Relaxed structures: Fm-3m Th(100) on Fddd TiSi2(010)

5 cells of Th(100) on 3 of TiSi2(010), with [001] along [101]; the film is strained by +0.0% and −3.3% in the plane and +3.8% along its normal. The learned potential PET-MAD placed the film on the substrate, for up to three pairs of terminations. DFT then relaxed up to 6 Å on each side of the interface, with the rest of the substrate held and the rest of the film rigid, and the same atoms of each slab alone.

The interface (Si36Th25Ti18), relaxed in r2SCAN+rVV10:
79
Lattice="-2.3886 4.2541 0 -11.9431 -4.2541 0 0 0 38.4" pbc="T T F"
Si -8.37 -2.139 7.632
Si -5.982 2.115 7.632
Si -1.204 2.115 7.632
Ti -14.326 -0.002 8.165
Ti -9.549 -0.002 8.165
Ti -4.772 -0.002 8.165
Si -10.749 -2.124 8.907
Si -5.972 -2.124 8.907
Si -3.583 2.13 8.907
Si -11.941 0.001 9.311
Si -7.164 0.001 9.311
Si -2.387 0.001 9.311
Ti -8.362 -2.126 10.239
Ti -5.974 2.128 10.239
Ti -1.197 2.128 10.239
Si -9.555 0.001 10.922
Si -4.778 0.001 10.922
Si -0.001 0.001 10.922
Si -10.752 -2.128 11.479
Si -5.975 -2.128 11.479
Si -3.586 2.126 11.479
Ti -11.943 0.001 12.212
Ti -7.166 0.001 12.212
Ti -2.388 0.001 12.212
Si -8.36 -2.127 12.937
Si -5.972 2.127 12.937
Si -1.194 2.127 12.937
Si -9.555 0 13.558
Si -4.777 0 13.558
Si 0 0 13.558
Ti -10.749 -2.127 14.345
Ti -5.978 -2.128 14.264
Ti -3.577 2.129 14.264
Si -7.19 -0.008 14.955
Si -2.365 0.01 14.955
Si -11.943 0.001 15.081
Si -5.972 2.128 15.527
Si -13.133 -2.111 15.618
Si -8.365 -2.141 15.618
Ti -4.778 0.001 16.325
Ti -11.932 -4.229 16.471
Ti -9.566 -0.023 16.471
Si -8.314 2.1 16.959
Si -3.629 2.156 16.959
Si -10.749 -2.126 17.457
Si -7.002 -0.13 17.48
Si -2.554 0.132 17.479
Si -11.943 0.001 17.684
Ti -5.972 2.127 18.267
Ti -8.294 -2.107 18.362
Ti -1.26 2.107 18.362
Si -4.776 0.002 19.13
Si -8.385 0.866 19.059
Si -3.556 3.393 19.057
Th -11.022 -3.7 20.364
Th -10.474 -0.551 20.361
Th -6.954 -1.223 20.888
Th -2.597 1.23 20.89
Th -5.968 2.131 21.135
Th -9.085 -2.555 23.44
Th -12.407 -1.691 23.439
Th -4.775 0.004 23.51
Th -8.198 0.812 23.479
Th -3.74 3.451 23.48
Th -11.222 -3.825 25.967
Th -6.923 -1.273 25.967
Th -10.267 -0.422 25.967
Th -2.623 1.28 25.967
Th -5.967 2.131 25.967
Th -9.078 -2.544 28.503
Th -12.422 -1.694 28.503
Th -4.778 0.008 28.503
Th -8.122 0.859 28.503
Th -3.823 3.411 28.503
Th -11.236 -3.82 30.922
Th -6.937 -1.268 30.922
Th -10.281 -0.417 30.922
Th -2.637 1.285 30.922
Th -5.981 2.136 30.922

The strained slab of Fm-3m Th(100) alone (Th25), relaxed in r2SCAN+rVV10:
25
Lattice="-2.3886 4.2541 0 -11.9431 -4.2541 0 0 0 23.04" pbc="T T F"
Th -11.201 -3.81 6.405
Th -6.902 -1.258 6.405
Th -10.245 -0.407 6.405
Th -2.602 1.295 6.405
Th -5.946 2.145 6.405
Th -9.051 -2.534 8.921
Th -12.396 -1.683 8.921
Th -4.752 0.018 8.921
Th -8.096 0.869 8.921
Th -3.797 3.422 8.921
Th -11.199 -3.811 11.482
Th -6.9 -1.259 11.482
Th -10.244 -0.408 11.482
Th -2.6 1.294 11.482
Th -5.944 2.144 11.482
Th -9.054 -2.531 14.018
Th -12.399 -1.68 14.018
Th -4.755 0.022 14.018
Th -8.099 0.873 14.018
Th -3.799 3.425 14.018
Th -11.213 -3.806 16.437
Th -6.913 -1.254 16.437
Th -10.258 -0.403 16.437
Th -2.614 1.298 16.437
Th -5.958 2.149 16.437
